Relaxed point defects in BaLuAgTe3 (Cmcm)

Each is one defect in a periodic cell, named by the atoms that it adds and removes. Nearby atoms may have rearranged, and its site needn't be the most stable one. Unless it was free, the lattice is the bulk crystal's, which may come from another functional.

One Te vacancy (Ag10Ba10Lu10Te29), relaxed in r2SCAN+rVV10:
59
Lattice="0 0 11.302 -11.1617 -7.4421 0 22.3235 0 0" pbc="T T T"
Lu -2.236 -7.44 0.001
Lu 2.236 -7.44 0.001
Lu 4.458 -0.022 0.007
Lu 17.866 -0.022 0.007
Te 6.722 -2.053 0.545
Te 11.162 -2.057 0.539
Te 15.601 -2.053 0.545
Te -2.253 -1.998 0.635
Te 2.253 -1.998 0.635
Te -6.918 -6.379 2.825
Te 6.918 -6.379 2.825
Te -2.259 -6.292 2.825
Te 2.259 -6.292 2.825
Ba -4.52 -3.691 2.825
Ba 4.52 -3.691 2.825
Ba 8.96 -3.659 2.825
Ba 13.364 -3.659 2.825
Ba 0 -3.599 2.825
Ag 6.593 -0.453 2.825
Ag 11.162 -0.483 2.825
Ag 15.73 -0.453 2.825
Ag 1.362 -0.114 2.825
Ag 20.962 -0.114 2.825
Te -2.253 -1.998 5.016
Te 2.253 -1.998 5.016
Te 6.722 -2.053 5.106
Te 11.162 -2.057 5.112
Te 15.601 -2.053 5.106
Lu -2.236 -7.44 5.65
Lu 2.236 -7.44 5.65
Lu 4.458 -0.022 5.644
Lu 17.866 -0.022 5.644
Lu 0 -0.07 5.67
Te -4.479 -5.399 6.174
Te 0 -5.399 6.175
Te 4.479 -5.399 6.174
Te 8.973 -5.416 6.151
Te 13.35 -5.416 6.151
Ag -8.957 -6.937 8.476
Ag -4.479 -6.946 8.476
Ag 0 -6.941 8.476
Ag 4.479 -6.946 8.476
Ag 8.957 -6.937 8.476
Ba -2.236 -3.803 8.476
Ba 2.236 -3.803 8.476
Ba 6.709 -3.814 8.476
Ba 11.162 -3.806 8.476
Ba 15.615 -3.814 8.476
Te 0 -1.197 8.476
Te 4.449 -1.166 8.476
Te 8.925 -1.163 8.476
Te 13.398 -1.163 8.476
Te 17.874 -1.166 8.476
Te -4.479 -5.399 10.779
Te 0 -5.399 10.778
Te 4.479 -5.399 10.779
Te 8.973 -5.416 10.802
Te 13.35 -5.416 10.802
Lu 0 -0.07 11.283
